Relaxed point defects in AlLi3Sb2 (Cmce)

Each is one defect in a periodic cell, named by the atoms that it adds and removes. Nearby atoms may have rearranged, and its site needn't be the most stable one. Unless it was free, the lattice is the bulk crystal's, which may come from another functional.

One interstitial H atom (Al8HLi24Sb16, charge +1), loosely relaxed in r2SCAN+rVV10:
49
Lattice="-6.397 -6.5286 6.4348 6.397 -6.5286 6.4348 -6.397 6.5286 6.4348" pbc="T T T"
Li -1.526 -0.017 3.214
Li -1.595 -3.166 3.311
Li 1.542 -3.164 3.305
Sb -3.216 1.596 4.81
Sb -0.024 -1.571 5.038
Li -4.879 -3.318 6.305
Li -5.029 0.211 6.325
Al -4.71 -6.532 6.449
Li 1.479 -6.543 6.448
Al 4.665 -6.538 6.448
Al -1.668 0.069 6.374
Li -1.567 -3.409 6.481
Li 1.541 -3.35 6.544
Li -4.84 3.209 6.532
Sb -6.428 -4.988 7.855
Sb 3.172 -8.116 8.048
Sb -3.255 -1.506 8.031
Sb -3.216 -8.116 8.059
Sb -0.028 -4.983 8.241
Sb -6.437 1.582 8.245
H -1.943 -1.639 9.226
Al 1.685 -6.536 9.646
Li -7.986 -3.351 9.556
Li -4.908 -3.402 9.59
Al -8.12 -0.02 9.645
Li -4.922 -6.549 9.655
Al -1.713 -6.543 9.672
Li 1.55 -3.171 9.722
Al -4.794 0.077 9.72
Li -1.437 0.167 9.75
Li -1.465 -3.379 9.909
Sb 0.019 -8.091 11.11
Sb -6.422 -1.57 11.066
Sb -3.236 -4.964 11.265
Sb -9.613 1.558 11.253
Sb -3.227 1.594 11.284
Sb -0.021 -1.553 11.462
Li -1.582 -9.705 12.803
Li -7.987 -3.16 12.793
Li -4.851 -3.164 12.787
Al -4.724 -6.543 12.888
Li -1.55 -6.536 12.885
Li -7.925 -0.021 12.874
Li -1.61 -3.341 12.97
Sb -6.414 -4.948 14.282
Sb -3.222 -8.119 14.479
Li -4.841 -3.351 16.01
Li -7.98 -3.318 16.022
Li -4.899 -6.536 16.075

One interstitial H atom (Al8HLi24Sb16, charge -1), loosely relaxed in r2SCAN+rVV10:
49
Lattice="-6.397 -6.5286 6.4348 6.397 -6.5286 6.4348 -6.397 6.5286 6.4348" pbc="T T T"
Li -1.546 -0.048 3.232
Li -1.584 -3.18 3.295
Li 1.526 -3.202 3.297
Sb -3.226 1.584 4.796
Sb -0.059 -1.631 5.072
Li -4.908 -3.121 6.335
Li -4.929 0.039 6.398
Al -1.732 0.009 6.412
Li 1.523 -3.418 6.522
Li -4.887 3.245 6.457
Li -1.766 -3.506 6.615
Al -4.136 -5.825 7.034
Sb -6.522 -5.006 7.827
Sb -3.217 -8.123 8.024
H -3.283 -4.721 7.961
Sb -3.259 -1.518 7.989
Sb -0.011 -5.05 8.21
Sb -6.444 1.564 8.205
Li -4.686 -3.545 9.372
Li -7.962 -3.378 9.535
Al 1.703 -6.562 9.619
Al -8.094 -0.066 9.615
Li -1.522 -0.078 9.644
Al -4.721 0.028 9.61
Li -4.981 -6.607 9.732
Al -1.706 -6.589 9.654
Li -1.623 -3.194 9.704
Li 1.481 -3.191 9.715
Sb -6.354 -1.628 10.987
Sb 0.012 -8.109 11.066
Sb -9.608 1.572 11.13
Sb -3.208 1.558 11.238
Sb -3.23 -5.035 11.279
Sb -0.065 -1.661 11.366
Li -7.964 -3.188 12.74
Li -1.61 -9.714 12.759
Li -1.588 -3.376 12.849
Li -4.829 -3.226 12.755
Li -7.826 -0.071 12.751
Li -4.868 -0.053 12.834
Al -1.635 -0.11 12.769
Al -4.742 -6.582 12.876
Li -1.532 -6.57 12.874
Sb -6.424 -4.989 14.271
Sb -3.197 -1.612 14.447
Sb -3.232 -8.153 14.461
Li -4.85 -3.355 15.948
Li -7.964 -3.353 16.004
Li -4.948 -6.598 16.142
